Relaxed structures: P63/mmc Sm(0001) on F-43m ZnS(110)

11 cells of Sm(0001) on 6 of ZnS(110), with [5-4-10] along [1-1-1]; the film is strained by +1.9% and −4.4% in the plane and +0.8% along its normal. The learned potential PET-MAD placed the film on the substrate, for up to three pairs of terminations. DFT then relaxed up to 6 Å on each side of the interface, with the rest of the substrate held and the rest of the film rigid, and the same atoms of each slab alone.

The interface (S60Sm44Zn60), relaxed in r2SCAN+rVV10:
164
Lattice="7.595 5.3705 0 -7.595 10.7409 0 0 0 43.2" pbc="T T F"
S -0.002 4.121 7.548
S 3.796 4.121 7.548
S -3.799 9.491 7.548
S -0.002 9.491 7.548
S 3.796 9.491 7.548
S -0.002 14.861 7.548
Zn -1.902 3.067 8.114
Zn 1.896 3.067 8.114
Zn -5.699 8.438 8.114
Zn -1.902 8.438 8.114
Zn 1.896 8.438 8.114
Zn -1.902 13.809 8.114
Zn 0.002 5.366 9.489
Zn 3.799 5.366 9.489
Zn -3.796 10.737 9.489
Zn 0.002 10.737 9.489
Zn 3.799 10.737 9.489
Zn 0.002 16.107 9.489
S 1.9 1.343 9.59
S -1.898 6.714 9.59
S 1.9 6.714 9.59
S 5.697 6.714 9.59
S -1.898 12.084 9.59
S 1.9 12.084 9.59
S 0.001 4.047 11.447
S 3.799 4.047 11.447
S -3.796 9.418 11.447
S 0.001 9.418 11.447
S 3.799 9.418 11.447
S 0.001 14.788 11.447
Zn -1.898 2.696 11.496
Zn 1.9 2.696 11.496
Zn -5.695 8.066 11.496
Zn -1.898 8.066 11.496
Zn 1.9 8.066 11.496
Zn -1.898 13.437 11.496
Zn 0 0 13.367
S 1.899 1.343 13.367
Zn -3.797 5.37 13.367
Zn 0 5.37 13.367
Zn 3.797 5.37 13.367
S -1.899 6.713 13.367
S 1.899 6.713 13.367
S 5.696 6.713 13.367
Zn -3.797 10.741 13.367
Zn 0 10.741 13.367
S -1.899 12.084 13.367
S 1.899 12.084 13.367
Zn -1.899 2.685 15.266
Zn 1.899 2.685 15.266
S 0 4.028 15.266
S 3.797 4.028 15.266
Zn -5.696 8.056 15.266
Zn -1.899 8.056 15.266
Zn 1.899 8.056 15.266
S -3.797 9.398 15.266
S 0 9.398 15.266
S 3.798 9.398 15.266
Zn -1.899 13.426 15.266
S 0 14.769 15.266
Zn 0 0 17.164
S 1.899 1.343 17.164
Zn -3.797 5.37 17.164
Zn 0 5.37 17.164
Zn 3.797 5.37 17.164
S -1.899 6.713 17.164
S 1.899 6.713 17.164
S 5.696 6.713 17.164
Zn -3.797 10.741 17.164
Zn 0 10.741 17.164
S -1.899 12.084 17.164
S 1.899 12.084 17.164
Zn -1.899 2.685 19.063
Zn 1.899 2.685 19.063
S 0 4.028 19.063
S 3.797 4.028 19.063
Zn -5.696 8.056 19.063
Zn -1.899 8.056 19.063
Zn 1.899 8.056 19.063
S -3.797 9.398 19.063
S 0 9.398 19.063
S 3.798 9.398 19.063
Zn -1.899 13.426 19.063
S 0 14.769 19.063
S -1.861 6.619 20.905
Zn -3.814 10.759 20.927
Zn -0.008 10.792 20.906
Zn 3.746 10.811 20.897
S -1.923 12.087 20.927
Zn 0.076 5.322 20.982
Zn 3.821 5.367 20.98
Zn 7.547 5.407 20.955
S 1.931 6.712 20.969
S -5.706 12.071 20.959
S 5.68 6.782 21.059
S 1.852 12.152 21.054
S -0.041 9.277 22.641
S -3.79 9.316 22.706
Zn -1.922 13.496 22.745
Zn -1.943 7.933 22.763
Zn 1.953 8.104 22.83
S 3.818 9.495 22.777
Zn 2.002 2.531 22.946
S 0.133 3.995 22.892
S 3.767 4.071 22.92
S -0.105 14.899 22.898
Zn -1.868 2.802 22.988
Zn 1.787 13.566 22.979
Zn -0.287 10.29 24.644
S -1.836 12.097 24.62
Zn -3.609 5.158 24.83
S 1.911 7.096 24.932
S -5.278 11.822 24.856
Zn 0.706 4.938 24.962
Zn 3.698 5.332 25.043
S -2.127 7.079 24.997
Zn 6.622 4.683 25.095
Sm -3.331 9.849 25.349
S 1.791 13.129 25.327
S 5.558 7.838 25.368
Zn 1.782 10.565 25.912
Sm -3.487 13.52 26.338
Sm 0.546 2.312 26.437
Sm -0.19 8.121 26.744
Sm 3.303 8.476 27.035
Sm -0.367 11.934 27.019
Sm -1.461 4.779 27.177
Sm -6.388 9.821 27.209
Sm -3.975 6.997 27.306
Sm 1.926 5.346 27.481
Sm 5.54 5.8 27.504
Sm -1.965 9.767 29.485
Sm 1.639 10.627 29.714
Sm -4.535 12.171 29.687
Sm 0.319 3.72 30.037
Sm -1.098 13.345 29.964
Sm -2.249 6.371 30.117
Sm 1.119 7.337 30.052
Sm 3.796 4.763 30.235
Sm 4.552 8.28 30.178
Sm -5.166 8.675 30.21
Sm -0.147 0.372 30.288
Sm 1.162 1.946 32.996
Sm -1.6 4.388 32.996
Sm 1.852 5.364 32.996
Sm 5.305 6.34 32.996
Sm -4.362 6.829 32.996
Sm -0.909 7.805 32.996
Sm 2.543 8.782 32.996
Sm -3.671 10.246 32.996
Sm -0.219 11.223 32.996
Sm -2.981 13.664 32.996
Sm 0.472 14.64 32.996
Sm -0.837 2.466 35.8
Sm 2.616 3.442 35.8
Sm 6.068 4.419 35.8
Sm -0.146 5.883 35.8
Sm 3.306 6.86 35.8
Sm -2.908 8.324 35.8
Sm 0.544 9.301 35.8
Sm 3.997 10.277 35.8
Sm -5.67 10.765 35.8
Sm -2.218 11.742 35.8
Sm 1.235 12.718 35.8

The strained slab of P63/mmc Sm(0001) alone (Sm44), relaxed in r2SCAN+rVV10:
44
Lattice="7.595 5.3705 0 -7.595 10.7409 0 0 0 21.6" pbc="T T F"
Sm 1.105 2.011 6.476
Sm -1.656 4.452 6.476
Sm 1.796 5.427 6.477
Sm 5.248 6.405 6.471
Sm -4.417 6.893 6.473
Sm -0.965 7.871 6.477
Sm 2.488 8.845 6.476
Sm -3.728 10.31 6.475
Sm -0.276 11.287 6.469
Sm -3.036 13.728 6.474
Sm 0.416 14.703 6.48
Sm 0.312 3.917 9.274
Sm 3.766 4.893 9.272
Sm 7.216 5.87 9.271
Sm -2.45 6.357 9.273
Sm 1.003 7.334 9.273
Sm 4.456 8.31 9.271
Sm -5.21 8.798 9.273
Sm -1.76 9.776 9.273
Sm 1.693 10.752 9.271
Sm -4.523 12.216 9.273
Sm -1.069 13.192 9.275
Sm 1.084 2.008 12.262
Sm -1.678 4.449 12.262
Sm 1.774 5.426 12.262
Sm 5.227 6.402 12.262
Sm -4.44 6.89 12.262
Sm -0.987 7.867 12.262
Sm 2.465 8.843 12.262
Sm -3.749 10.308 12.262
Sm -0.297 11.284 12.262
Sm -3.059 13.726 12.262
Sm 0.394 14.702 12.262
Sm -0.915 2.527 15.065
Sm 2.538 3.504 15.065
Sm 5.99 4.48 15.065
Sm -0.224 5.945 15.065
Sm 3.228 6.921 15.065
Sm -2.986 8.386 15.065
Sm 0.466 9.363 15.065
Sm 3.918 10.339 15.065
Sm -5.748 10.827 15.065
Sm -2.296 11.804 15.065
Sm 1.157 12.78 15.065
